Relaxed structures from a DFT study of Sn on Si's site at the C core of the basal 30° Shockley partial in SiC (P63mc)

They can include metastable forms and reference structures, such as a clean host or a free molecule. Learned potentials proposed many of the starting structures, and made any amorphous part.

The defect in the dipole's cell (C448Si447Sn, charge -2), relaxed in r2SCAN:
896
Lattice="19.1785 -20.1684 -0.681 18.2296 20.1684 0.7312 0 0 12.3107" pbc="T T T"
Si 17.145 0.309 0.035
Si 20.82 -2.201 0.138
C 15.391 -0.331 0.097
Sn 11.887 0.3 0.145
C 17.268 -17.957 0.189
Si 20.831 -17.332 0.19
C 20.888 -15.441 0.249
C 20.899 -5.354 0.246
Si 19.107 -4.731 0.234
C 19.055 -2.836 0.164
C 24.433 -2.8 0.188
Si 15.491 -2.223 0.2
Si 26.209 -2.136 0.199
C 15.553 -15.435 0.289
Si 19.115 -14.813 0.263
C 19.146 -12.914 0.3
C 24.503 -12.923 0.321
Si 15.59 -12.294 0.333
Si 20.929 -12.292 0.299
C 15.595 -10.407 0.33
C 20.935 -10.398 0.307
Si 17.372 -9.776 0.307
Si 22.715 -9.763 0.327
C 17.363 -7.882 0.288
C 22.707 -7.86 0.319
Si 15.584 -7.266 0.302
Si 20.92 -7.246 0.287
C 15.564 -5.38 0.276
Si 13.783 -4.762 0.315
Si 24.474 -4.695 0.28
C 13.741 -2.866 0.282
Si 10.223 -2.349 0.325
C 13.809 -12.906 0.372
C 10.258 -10.395 0.43
C 26.288 -10.397 0.386
Si 12.038 -9.78 0.38
C 12.033 -7.898 0.359
Si 10.252 -7.291 0.418
Si 26.285 -7.209 0.392
C 10.246 -5.419 0.421
C 26.281 -5.297 0.36
Si 28.07 -9.763 0.451
C 28.066 -7.851 0.476
Si 8.468 -4.799 0.495
Si 29.895 -4.696 0.542
C 8.466 -2.931 0.533
C 31.672 -5.349 0.595
C 29.939 -2.8 0.602
Si 4.992 -2.221 0.642
Si 8.615 0.244 0.56
C 3.215 -2.847 0.659
Si 31.753 -2.189 0.688
C 5.064 -0.329 0.738
C 31.879 -0.297 0.835
Si 3.317 0.316 0.768
Si 35.419 0.325 0.833
Si 30.144 0.347 0.911
C 3.421 2.203 0.866
Si 7.041 2.79 0.925
C 8.841 2.115 0.969
C 30.201 2.242 1.027
Si 33.74 2.845 0.961
C 7.087 4.691 0.992
Si 5.299 5.339 0.965
Si 7.11 7.866 1.045
Si 28.482 2.971 1.144
Si 10.691 5.315 1.12
Si 32.021 5.369 1.074
C 10.69 7.226 1.126
C 28.49 4.826 1.166
Si 26.712 5.417 1.244
C 26.709 7.295 1.235
Si 12.473 7.862 1.208
Si 28.491 7.899 1.177
C 12.465 9.761 1.215
Si 24.926 10.395 1.229
C 24.926 12.276 1.223
Si 12.472 12.927 1.246
C 24.996 2.252 1.317
C 12.505 4.731 1.27
C 23.181 4.752 1.324
Si 16.076 5.35 1.327
Si 21.404 5.371 1.344
C 16.052 7.248 1.284
C 21.384 7.263 1.311
Si 17.828 7.876 1.304
Si 23.154 7.894 1.286
C 17.818 9.765 1.291
C 23.149 9.773 1.266
Si 14.249 10.394 1.26
Si 19.596 10.399 1.291
C 14.253 12.294 1.279
C 19.602 12.291 1.296
Si 17.827 12.917 1.305
Si 23.156 12.907 1.268
C 17.851 14.804 1.335
C 23.171 14.788 1.297
Si 16.08 15.44 1.335
Si 21.407 15.431 1.332
Si 25.075 0.353 1.439
C 14.331 2.188 1.421
C 19.705 2.215 1.428
Si 17.916 2.836 1.426
Si 12.522 2.852 1.359
Si 23.223 2.864 1.373
C 17.864 4.726 1.358
C 16.129 17.333 1.396
Si 17.919 17.967 1.411
C 23.344 -0.297 1.529
Si 19.81 0.319 1.537
C 17.999 19.859 1.489
C 18.064 -0.324 1.58
Si 14.496 0.289 1.65
C 19.929 -17.959 1.715
Si 18.165 -17.329 1.736
C 16.397 -2.851 1.74
C 21.732 -2.823 1.699
Si 18.153 -2.213 1.692
Si 23.503 -2.181 1.692
C 18.217 -15.439 1.796
Si 16.449 -14.811 1.828
Si 21.792 -14.818 1.799
C 21.823 -12.915 1.837
Si 18.257 -12.295 1.843
C 18.263 -10.403 1.844
Si 20.041 -9.77 1.842
C 20.032 -7.873 1.827
Si 18.25 -7.257 1.82
C 18.228 -5.368 1.785
C 23.583 -5.334 1.822
Si 16.443 -4.745 1.798
Si 21.784 -4.719 1.779
C 27.207 -2.72 1.817
C 16.476 -12.915 1.864
Si 12.928 -12.281 1.92
Si 23.608 -12.294 1.857
C 12.929 -10.402 1.911
C 23.611 -10.394 1.872
Si 14.705 -9.777 1.872
Si 25.394 -9.757 1.916
C 14.696 -7.886 1.851
C 25.388 -7.845 1.92
Si 12.914 -7.272 1.887
Si 23.598 -7.23 1.863
C 12.896 -5.384 1.873
Si 11.112 -4.764 1.944
Si 27.192 -4.652 1.904
C 11.068 -2.835 1.947
Si 12.851 -2.281 1.852
C 12.784 -0.429 1.902
Si 9.365 -9.78 1.977
C 9.361 -7.904 1.963
Si 7.587 -7.282 2.023
Si 28.965 -7.22 2.032
C 7.593 -5.41 2.047
C 28.975 -5.316 2.05
Si 5.834 -4.753 2.102
Si 7.659 -2.264 2.111
Si 29.053 -2.156 2.143
Si 32.581 -4.72 2.157
C 5.87 -2.86 2.157
C 32.63 -2.825 2.225
Si 2.344 -2.206 2.209
C 7.819 -0.372 2.183
Si 34.43 -2.198 2.262
C 2.414 -0.315 2.285
Si 0.662 0.323 2.309
Si 6.016 0.289 2.266
Si 27.636 0.551 2.348
C 34.518 -0.306 2.361
Si 32.761 0.333 2.4
C 6.122 2.175 2.434
Si 4.339 2.82 2.422
C 29.274 -0.292 2.455
C 32.843 2.219 2.496
C 4.394 4.715 2.486
Si 9.777 2.724 2.604
Si 31.093 2.86 2.568
C 9.792 4.648 2.619
C 31.126 4.749 2.618
Si 7.997 5.311 2.556
C 8.01 7.226 2.588
C 27.618 2.368 2.707
Si 29.373 5.413 2.698
C 29.379 7.292 2.709
Si 9.792 7.856 2.656
C 9.787 9.762 2.68
Si 11.569 10.398 2.745
Si 25.852 2.917 2.827
C 25.826 4.79 2.801
Si 13.4 5.35 2.807
Si 24.055 5.394 2.847
C 13.38 7.247 2.766
C 24.043 7.28 2.823
Si 15.157 7.872 2.812
Si 20.494 7.883 2.847
Si 25.819 7.899 2.78
C 15.146 9.764 2.805
C 20.485 9.769 2.829
C 25.815 9.774 2.76
Si 16.926 10.397 2.827
Si 22.262 10.401 2.809
C 11.569 12.304 2.77
C 16.931 12.292 2.839
C 22.266 12.288 2.809
Si 15.152 12.918 2.827
Si 20.494 12.915 2.836
C 11.61 2.13 2.882
C 22.355 2.229 2.931
C 15.192 4.717 2.868
C 20.526 4.735 2.894
Si 18.745 5.36 2.89
C 18.721 7.254 2.851
C 15.177 14.808 2.859
C 20.514 14.799 2.866
Si 18.747 15.437 2.883
C 18.792 17.329 2.94
C 26.055 -0.247 2.992
Si 22.449 0.335 3.048
C 17.039 2.205 2.975
Si 15.238 2.825 2.95
Si 20.577 2.847 2.953
C 20.703 -0.312 3.096
Si 17.172 0.308 3.105
C 19.055 -2.837 3.245
Si 20.818 -2.2 3.218
C 15.443 -0.342 3.165
C 17.268 -17.957 3.266
Si 20.834 -17.333 3.266
C 20.889 -15.442 3.327
Si 19.115 -14.813 3.34
C 20.898 -5.355 3.325
Si 19.107 -4.732 3.313
C 24.45 -2.787 3.264
Si 15.505 -2.233 3.275
Si 26.238 -2.116 3.282
C 15.554 -15.435 3.366
C 13.81 -12.906 3.449
C 19.146 -12.914 3.377
C 24.503 -12.922 3.398
Si 15.59 -12.294 3.409
Si 20.929 -12.293 3.376
C 15.595 -10.407 3.405
C 20.934 -10.398 3.384
Si 17.373 -9.778 3.384
Si 22.715 -9.764 3.404
C 12.033 -7.898 3.436
C 17.366 -7.885 3.364
C 22.707 -7.862 3.397
Si 15.587 -7.271 3.38
Si 20.92 -7.246 3.365
C 15.571 -5.388 3.353
C 26.283 -5.297 3.435
Si 13.791 -4.779 3.399
Si 24.481 -4.689 3.357
C 13.762 -2.901 3.364
Si 11.819 0.247 3.363
C 10.257 -10.394 3.508
C 26.289 -10.4 3.463
Si 12.038 -9.78 3.456
Si 28.07 -9.764 3.528
Si 10.252 -7.292 3.487
Si 26.285 -7.209 3.469
C 10.247 -5.421 3.493
C 28.067 -7.852 3.553
Si 8.475 -4.794 3.583
Si 29.894 -4.697 3.625
C 8.475 -2.919 3.641
Si 10.232 -2.318 3.598
C 31.672 -5.349 3.673
C 3.216 -2.846 3.731
C 29.935 -2.802 3.693
Si 4.995 -2.22 3.712
Si 31.748 -2.184 3.772
C 5.077 -0.328 3.781
Si 3.323 0.315 3.825
Si 8.596 0.262 3.828
C 31.858 -0.294 3.932
Si 35.421 0.325 3.911
C 3.426 2.202 3.94
Si 30.103 0.355 4.006
Si 7.032 2.803 4.013
Si 33.74 2.845 4.038
Si 5.299 5.341 4.042
C 8.812 2.138 4.073
C 30.203 2.24 4.111
C 7.083 4.697 4.072
Si 7.112 7.861 4.122
C 10.225 -0.507 4.17
Si 28.476 2.926 4.231
C 28.485 4.801 4.248
Si 10.697 5.299 4.193
Si 32.022 5.37 4.151
C 10.693 7.216 4.201
C 12.505 4.692 4.327
Si 26.714 5.411 4.322
C 26.71 7.292 4.313
Si 12.473 7.86 4.286
Si 28.49 7.901 4.255
C 12.464 9.759 4.294
C 23.149 9.774 4.343
Si 14.248 10.394 4.338
Si 24.926 10.396 4.306
C 24.927 12.276 4.3
Si 12.471 12.927 4.323
Si 23.157 12.907 4.343
C 24.996 2.261 4.391
Si 12.537 2.797 4.42
Si 23.224 2.866 4.448
C 17.865 4.725 4.437
C 23.181 4.753 4.401
Si 16.078 5.349 4.406
Si 21.405 5.372 4.421
C 16.054 7.246 4.362
C 21.384 7.263 4.388
Si 17.829 7.876 4.383
Si 23.154 7.894 4.363
C 17.818 9.765 4.369
Si 19.596 10.399 4.369
C 14.252 12.293 4.356
C 19.602 12.291 4.374
Si 17.826 12.917 4.383
C 17.851 14.804 4.413
C 23.171 14.789 4.371
Si 16.08 15.44 4.413
Si 21.407 15.431 4.408
Si 25.115 0.37 4.499
C 14.358 2.188 4.493
C 19.705 2.215 4.507
Si 17.916 2.835 4.506
C 16.13 17.333 4.473
Si 17.92 17.967 4.489
C 23.365 -0.289 4.589
Si 19.808 0.319 4.621
C 17.999 19.858 4.567
C 18.06 -0.323 4.667
Si 14.55 0.292 4.681
C 19.931 -17.96 4.792
Si 18.166 -17.33 4.814
C 16.396 -2.851 4.822
C 21.738 -2.821 4.774
Si 18.153 -2.213 4.773
Si 23.509 -2.174 4.765
C 12.865 -0.377 4.801
C 18.217 -15.44 4.873
Si 16.449 -14.811 4.906
Si 21.79 -14.814 4.877
C 16.475 -12.914 4.941
C 21.822 -12.913 4.914
Si 18.257 -12.295 4.921
Si 23.609 -12.295 4.935
C 18.262 -10.404 4.922
C 23.612 -10.394 4.95
Si 14.71 -9.784 4.95
Si 20.041 -9.771 4.92
C 14.707 -7.9 4.928
C 20.032 -7.874 4.905
Si 18.249 -7.258 4.898
Si 23.599 -7.23 4.938
C 18.227 -5.369 4.863
C 23.585 -5.334 4.896
Si 16.442 -4.746 4.878
Si 21.787 -4.717 4.855
C 27.198 -2.73 4.899
Si 12.882 -2.272 4.899
Si 12.929 -12.281 4.997
C 12.93 -10.401 4.988
Si 25.394 -9.758 4.992
C 9.364 -7.896 5.041
C 25.389 -7.845 4.997
Si 12.93 -7.297 4.966
C 12.928 -5.432 4.953
Si 11.155 -4.844 5.019
Si 27.189 -4.656 4.982
C 11.171 -3.014 5.021
Si 9.366 -9.776 5.055
Si 7.587 -7.281 5.101
Si 28.964 -7.222 5.11
C 7.588 -5.409 5.123
C 28.973 -5.319 5.129
Si 5.826 -4.757 5.179
Si 32.582 -4.721 5.234
C 5.841 -2.872 5.236
Si 7.6 -2.251 5.193
Si 29.023 -2.145 5.223
C 32.635 -2.828 5.301
Si 2.35 -2.206 5.286
Si 34.432 -2.198 5.339
C 7.614 -0.359 5.282
C 2.432 -0.314 5.36
C 34.524 -0.306 5.436
Si 0.67 0.321 5.386
Si 5.925 0.305 5.356
C 29.16 -0.262 5.516
Si 32.773 0.334 5.469
C 6.1 2.188 5.514
Si 4.33 2.831 5.501
C 32.847 2.22 5.573
Si 31.097 2.863 5.642
C 4.389 4.721 5.564
Si 8.001 5.31 5.634
Si 9.796 2.741 5.677
C 9.798 4.655 5.698
C 31.127 4.751 5.695
C 8.011 7.225 5.666
Si 9.793 7.851 5.732
C 27.589 2.372 5.781
Si 29.374 5.415 5.767
C 13.375 7.232 5.839
C 29.38 7.293 5.783
C 9.788 9.759 5.756
C 25.816 9.775 5.838
Si 11.568 10.398 5.822
C 11.568 12.304 5.847
C 10.243 -0.519 5.904
C 11.637 2.151 5.947
Si 25.837 2.928 5.902
C 15.19 4.713 5.947
C 25.82 4.796 5.88
Si 13.392 5.328 5.879
Si 24.052 5.398 5.925
C 18.722 7.255 5.928
C 24.042 7.282 5.901
Si 15.154 7.867 5.889
Si 20.495 7.883 5.925
Si 25.82 7.9 5.857
C 15.144 9.76 5.883
C 20.486 9.769 5.907
Si 16.925 10.395 5.905
Si 22.262 10.401 5.887
C 16.93 12.291 5.916
C 22.266 12.289 5.886
Si 15.152 12.918 5.905
Si 20.494 12.916 5.914
C 15.178 14.807 5.936
C 20.516 14.8 5.943
C 25.947 -0.285 6.048
C 22.36 2.23 6.008
Si 15.236 2.822 6.029
Si 20.58 2.847 6.03
C 20.528 4.735 5.972
Si 18.747 5.36 5.968
Si 18.748 15.438 5.961
C 18.795 17.33 6.017
Si 22.464 0.336 6.117
Si 27.589 0.554 6.145
C 17.037 2.204 6.056
C 20.717 -0.312 6.17
Si 11.869 0.26 6.219
Si 17.156 0.308 6.193
C 17.267 -17.957 6.344
Si 20.832 -17.332 6.345
C 19.061 -2.838 6.32
C 24.433 -2.8 6.344
Si 20.824 -2.201 6.294
C 15.41 -0.337 6.253
C 15.553 -15.435 6.444
C 20.888 -15.441 6.404
Si 19.115 -14.813 6.418
C 17.364 -7.883 6.443
Si 20.921 -7.246 6.442
C 15.566 -5.384 6.432
C 20.901 -5.355 6.401
Si 19.11 -4.733 6.389
Si 24.475 -4.695 6.436
C 13.751 -2.876 6.442
Si 15.5 -2.227 6.357
Si 26.209 -2.136 6.354
C 13.809 -12.907 6.527
C 19.146 -12.914 6.455
C 24.505 -12.924 6.475
Si 15.59 -12.294 6.488
Si 20.929 -12.293 6.454
C 15.595 -10.408 6.486
C 20.935 -10.398 6.462
C 26.289 -10.4 6.54
Si 12.037 -9.783 6.535
Si 17.372 -9.777 6.462
Si 22.715 -9.763 6.481
C 12.031 -7.902 6.515
C 22.708 -7.86 6.474
Si 15.585 -7.269 6.458
Si 26.285 -7.209 6.547
C 26.281 -5.297 6.515
Si 13.786 -4.767 6.473
Si 10.249 -2.322 6.493
C 10.257 -10.396 6.585
Si 28.07 -9.764 6.605
C 28.066 -7.852 6.63
Si 10.252 -7.291 6.574
C 10.248 -5.42 6.577
Si 8.477 -4.788 6.649
C 31.672 -5.349 6.75
Si 29.895 -4.696 6.697
C 8.485 -2.91 6.686
Si 8.659 0.249 6.738
C 3.216 -2.847 6.813
C 29.939 -2.8 6.758
Si 4.993 -2.22 6.797
Si 31.753 -2.189 6.843
C 5.067 -0.329 6.889
Si 3.318 0.316 6.92
C 31.879 -0.297 6.991
Si 35.418 0.325 6.988
C 3.422 2.203 7.02
Si 30.144 0.347 7.066
C 8.845 2.116 7.134
Si 7.046 2.788 7.083
Si 33.74 2.845 7.116
C 7.09 4.687 7.148
Si 5.302 5.337 7.119
C 30.201 2.242 7.182
Si 32.021 5.369 7.229
Si 7.112 7.862 7.199
Si 28.482 2.97 7.299
C 28.49 4.826 7.321
Si 10.695 5.299 7.274
C 10.692 7.217 7.281
Si 28.49 7.898 7.332
C 12.498 4.687 7.41
Si 26.712 5.416 7.399
C 16.054 7.247 7.439
C 26.709 7.294 7.391
Si 12.472 7.859 7.36
Si 23.155 7.894 7.442
C 12.464 9.759 7.369
C 17.818 9.765 7.446
C 23.149 9.774 7.421
Si 14.248 10.393 7.415
Si 19.596 10.399 7.446
Si 24.926 10.396 7.384
C 14.252 12.293 7.434
C 24.927 12.277 7.377
Si 12.472 12.927 7.401
Si 23.156 12.907 7.423
C 24.997 2.252 7.473
Si 12.522 2.787 7.501
Si 23.224 2.864 7.529
C 17.866 4.726 7.514
C 23.181 4.752 7.48
Si 16.078 5.35 7.482
Si 21.405 5.371 7.5
C 21.384 7.263 7.466
Si 17.829 7.876 7.46
C 19.602 12.291 7.451
Si 17.826 12.917 7.46
C 17.85 14.804 7.49
C 23.171 14.789 7.452
Si 16.079 15.44 7.49
Si 21.407 15.431 7.487
Si 25.076 0.353 7.595
C 14.34 2.187 7.573
C 19.707 2.215 7.583
Si 17.918 2.837 7.582
C 16.129 17.333 7.551
Si 17.919 17.967 7.566
C 17.997 19.859 7.643
C 18.074 -0.325 7.732
C 23.346 -0.297 7.686
Si 19.816 0.32 7.692
Si 18.158 -2.214 7.846
Si 23.504 -2.181 7.849
C 12.665 -0.36 7.842
Si 14.457 0.293 7.757
C 19.928 -17.959 7.869
Si 18.164 -17.329 7.891
C 18.23 -5.369 7.94
Si 21.785 -4.719 7.934
C 16.405 -2.854 7.893
C 21.734 -2.823 7.856
C 18.216 -15.439 7.951
Si 16.449 -14.811 7.983
Si 21.792 -14.818 7.953
C 16.476 -12.915 8.019
C 21.823 -12.915 7.992
Si 18.257 -12.295 7.998
Si 23.608 -12.294 8.011
C 18.263 -10.404 8
C 23.611 -10.394 8.026
Si 14.705 -9.779 8.027
Si 20.041 -9.771 7.998
C 14.696 -7.888 8.006
C 20.033 -7.873 7.982
Si 12.913 -7.277 8.041
Si 18.251 -7.258 7.975
Si 23.598 -7.23 8.018
C 12.894 -5.394 8.024
C 23.584 -5.334 7.977
Si 16.447 -4.747 7.952
C 27.207 -2.72 7.973
Si 12.833 -2.244 7.966
Si 12.928 -12.282 8.076
C 12.929 -10.403 8.066
Si 9.365 -9.78 8.132
Si 25.394 -9.757 8.069
C 9.36 -7.904 8.118
C 25.388 -7.845 8.075
Si 11.114 -4.767 8.099
Si 27.192 -4.652 8.06
C 11.07 -2.842 8.104
Si 7.587 -7.28 8.176
Si 28.965 -7.22 8.187
C 7.595 -5.406 8.198
C 28.975 -5.316 8.205
Si 5.835 -4.751 8.256
Si 32.581 -4.72 8.313
C 5.87 -2.859 8.311
Si 7.658 -2.258 8.266
Si 29.053 -2.156 8.299
C 7.811 -0.367 8.335
C 32.63 -2.825 8.38
Si 2.342 -2.206 8.363
Si 34.43 -2.198 8.417
C 2.411 -0.314 8.436
Si 6.011 0.291 8.418
C 34.518 -0.306 8.516
Si 0.66 0.323 8.462
Si 27.637 0.551 8.504
C 29.274 -0.292 8.61
Si 32.761 0.333 8.556
C 6.12 2.177 8.589
Si 4.337 2.821 8.577
C 4.393 4.715 8.641
C 32.843 2.219 8.651
Si 31.094 2.86 8.723
Si 7.997 5.313 8.713
C 8.01 7.228 8.744
Si 9.776 2.731 8.763
C 9.79 4.652 8.777
C 31.126 4.749 8.774
Si 9.791 7.856 8.808
C 9.787 9.762 8.833
C 27.618 2.368 8.863
Si 13.397 5.345 8.945
Si 29.373 5.413 8.853
C 13.378 7.243 8.912
C 29.379 7.292 8.864
Si 25.819 7.899 8.935
C 25.815 9.773 8.915
Si 11.569 10.398 8.899
C 11.569 12.304 8.925
C 11.606 2.136 9.042
Si 25.852 2.917 8.982
C 15.191 4.715 9.02
C 25.826 4.79 8.956
Si 18.745 5.36 9.046
Si 24.055 5.394 9.003
C 18.721 7.254 9.006
C 24.043 7.28 8.979
Si 15.156 7.871 8.965
Si 20.494 7.883 9.002
C 15.145 9.763 8.96
C 20.485 9.769 8.984
Si 16.926 10.396 8.982
Si 22.262 10.401 8.964
C 16.931 12.292 8.994
C 22.265 12.288 8.964
Si 15.152 12.918 8.983
Si 20.493 12.915 8.991
C 15.177 14.808 9.014
C 20.514 14.799 9.02
Si 18.746 15.437 9.038
C 26.055 -0.247 9.148
C 17.038 2.205 9.129
C 22.355 2.229 9.087
Si 15.236 2.823 9.102
Si 20.576 2.847 9.109
C 20.526 4.735 9.05
C 18.79 17.328 9.094
Si 17.164 0.308 9.241
Si 22.449 0.335 9.205
C 15.43 -0.34 9.277
C 20.703 -0.312 9.253
C 17.268 -17.957 9.421
Si 20.832 -17.332 9.42
C 19.055 -2.837 9.401
C 24.45 -2.787 9.42
Si 15.5 -2.231 9.415
Si 20.818 -2.2 9.374
Si 26.238 -2.116 9.438
Si 11.793 0.243 9.427
C 15.554 -15.435 9.521
C 20.888 -15.44 9.482
Si 19.115 -14.813 9.495
C 19.146 -12.914 9.533
Si 20.929 -12.292 9.531
C 20.934 -10.398 9.539
Si 17.373 -9.778 9.539
C 17.365 -7.884 9.519
Si 15.586 -7.27 9.535
Si 20.92 -7.246 9.52
C 15.57 -5.387 9.505
C 20.898 -5.355 9.48
Si 13.79 -4.776 9.537
Si 19.107 -4.732 9.468
Si 24.481 -4.689 9.513
C 13.757 -2.896 9.479
C 13.81 -12.906 9.605
C 24.501 -12.919 9.553
Si 15.59 -12.294 9.564
C 15.595 -10.407 9.56
C 26.288 -10.396 9.617
Si 12.038 -9.781 9.611
Si 22.715 -9.764 9.559
C 12.032 -7.899 9.592
C 22.707 -7.861 9.552
Si 10.252 -7.293 9.642
Si 26.285 -7.209 9.624
C 10.245 -5.424 9.646
C 26.283 -5.297 9.591
C 10.257 -10.394 9.664
Si 28.07 -9.763 9.682
C 28.067 -7.851 9.707
Si 8.472 -4.797 9.737
Si 10.221 -2.326 9.743
C 31.672 -5.349 9.828
Si 29.894 -4.697 9.78
C 8.467 -2.925 9.796
C 29.935 -2.802 9.848
C 3.213 -2.847 9.884
Si 4.99 -2.219 9.866
Si 31.748 -2.184 9.928
C 5.062 -0.327 9.928
Si 3.315 0.317 9.976
Si 8.573 0.265 9.976
C 31.859 -0.294 10.087
Si 35.421 0.325 10.066
C 3.422 2.204 10.094
Si 30.103 0.355 10.161
C 8.805 2.147 10.229
Si 7.026 2.808 10.167
Si 33.74 2.845 10.194
C 7.078 4.703 10.227
Si 5.296 5.344 10.196
C 10.191 -0.523 10.295
C 30.203 2.24 10.266
Si 10.693 5.315 10.346
Si 32.022 5.37 10.307
Si 7.109 7.867 10.276
Si 28.476 2.926 10.386
C 28.485 4.801 10.403
C 10.691 7.227 10.356
Si 12.473 7.861 10.437
Si 28.49 7.901 10.41
C 12.465 9.761 10.447
C 24.996 2.261 10.547
C 12.506 4.723 10.469
Si 26.714 5.411 10.477
C 16.052 7.246 10.517
C 21.384 7.263 10.543
C 26.71 7.292 10.468
Si 17.827 7.876 10.538
Si 23.154 7.894 10.519
C 17.818 9.765 10.524
C 23.149 9.774 10.498
Si 14.249 10.394 10.492
Si 19.596 10.399 10.524
Si 24.926 10.396 10.46
C 14.252 12.294 10.512
C 19.602 12.291 10.53
C 24.927 12.277 10.453
Si 12.472 12.927 10.479
Si 17.826 12.917 10.538
Si 23.156 12.907 10.498
C 23.17 14.789 10.524
C 14.347 2.189 10.646
Si 12.532 2.841 10.553
Si 23.224 2.865 10.603
C 17.863 4.724 10.592
C 23.181 4.753 10.556
Si 16.074 5.348 10.56
Si 21.404 5.372 10.576
C 17.851 14.804 10.569
Si 16.08 15.44 10.568
Si 21.406 15.431 10.562
C 16.13 17.333 10.628
Si 17.92 17.967 10.644
C 23.364 -0.289 10.745
Si 25.114 0.37 10.655
C 19.702 2.214 10.662
Si 17.913 2.834 10.66
C 17.999 19.858 10.722
C 12.904 -0.43 10.776
C 18.045 -0.322 10.815
Si 14.555 0.288 10.795
Si 19.799 0.319 10.773
C 19.931 -17.96 10.947
C 21.737 -2.821 10.93
Si 18.146 -2.211 10.925
Si 23.508 -2.174 10.921
Si 18.166 -17.33 10.969
C 18.217 -15.44 11.029
Si 21.788 -14.813 11.032
C 18.225 -5.367 11.018
Si 16.438 -4.743 11.031
Si 21.786 -4.717 11.011
C 16.386 -2.847 10.973
Si 12.884 -2.288 11.017
Si 16.449 -14.811 11.061
C 16.475 -12.914 11.097
C 21.821 -12.912 11.07
Si 18.256 -12.294 11.076
Si 23.607 -12.293 11.09
C 12.93 -10.401 11.144
C 18.262 -10.403 11.078
C 23.612 -10.393 11.105
Si 14.71 -9.783 11.105
Si 20.041 -9.771 11.076
Si 25.394 -9.757 11.148
C 14.707 -7.899 11.083
C 20.031 -7.873 11.061
Si 12.931 -7.293 11.119
Si 18.248 -7.256 11.053
Si 23.599 -7.23 11.094
C 12.929 -5.426 11.102
C 23.584 -5.334 11.051
Si 27.189 -4.656 11.138
C 27.198 -2.731 11.054
Si 12.929 -12.28 11.153
Si 9.366 -9.776 11.211
C 9.363 -7.896 11.197
C 25.389 -7.844 11.153
Si 11.153 -4.846 11.171
C 11.168 -3.017 11.166
Si 7.585 -7.284 11.255
Si 28.965 -7.222 11.265
C 7.584 -5.415 11.277
C 28.973 -5.319 11.284
Si 5.823 -4.759 11.334
Si 7.59 -2.253 11.347
Si 32.582 -4.721 11.389
C 5.834 -2.874 11.389
Si 2.35 -2.206 11.441
Si 29.023 -2.145 11.378
C 7.573 -0.359 11.419
C 32.635 -2.828 11.456
Si 34.432 -2.197 11.494
C 2.431 -0.314 11.516
Si 0.669 0.322 11.541
Si 5.898 0.31 11.503
C 34.525 -0.306 11.591
Si 32.773 0.334 11.624
C 29.16 -0.262 11.672
C 6.092 2.192 11.668
C 32.847 2.22 11.728
Si 4.325 2.835 11.656
C 4.386 4.725 11.719
Si 9.767 2.795 11.828
Si 31.098 2.863 11.797
Si 7.988 5.33 11.788
C 8.004 7.238 11.821
C 27.589 2.372 11.936
C 9.777 4.694 11.852
C 31.127 4.751 11.85
Si 29.375 5.416 11.922
C 29.38 7.293 11.938
Si 9.79 7.858 11.887
C 9.787 9.764 11.912
C 10.104 -0.59 12.004
C 25.82 4.797 12.035
Si 13.394 5.343 12.032
C 13.376 7.242 11.994
Si 15.155 7.87 12.044
Si 25.819 7.9 12.012
C 15.145 9.763 12.038
C 25.816 9.776 11.993
Si 11.569 10.398 11.977
Si 22.262 10.401 12.042
C 11.569 12.304 12.003
C 22.267 12.289 12.041
C 11.607 2.363 12.091
Si 25.837 2.928 12.057
C 15.186 4.714 12.102
C 20.527 4.735 12.127
Si 18.745 5.36 12.123
Si 24.051 5.398 12.08
C 18.721 7.254 12.083
C 24.042 7.282 12.056
Si 20.494 7.883 12.08
C 20.486 9.769 12.062
Si 16.926 10.396 12.06
C 16.931 12.291 12.072
Si 15.152 12.918 12.06
Si 20.494 12.916 12.069
C 15.178 14.807 12.092
C 20.516 14.8 12.098
Si 18.748 15.438 12.116
C 25.947 -0.286 12.203
C 17.032 2.205 12.211
C 22.358 2.229 12.163
Si 15.229 2.82 12.183
Si 20.578 2.846 12.185
C 18.794 17.33 12.173
C 20.71 -0.312 12.324
Si 22.459 0.335 12.272
Si 27.589 0.554 12.3
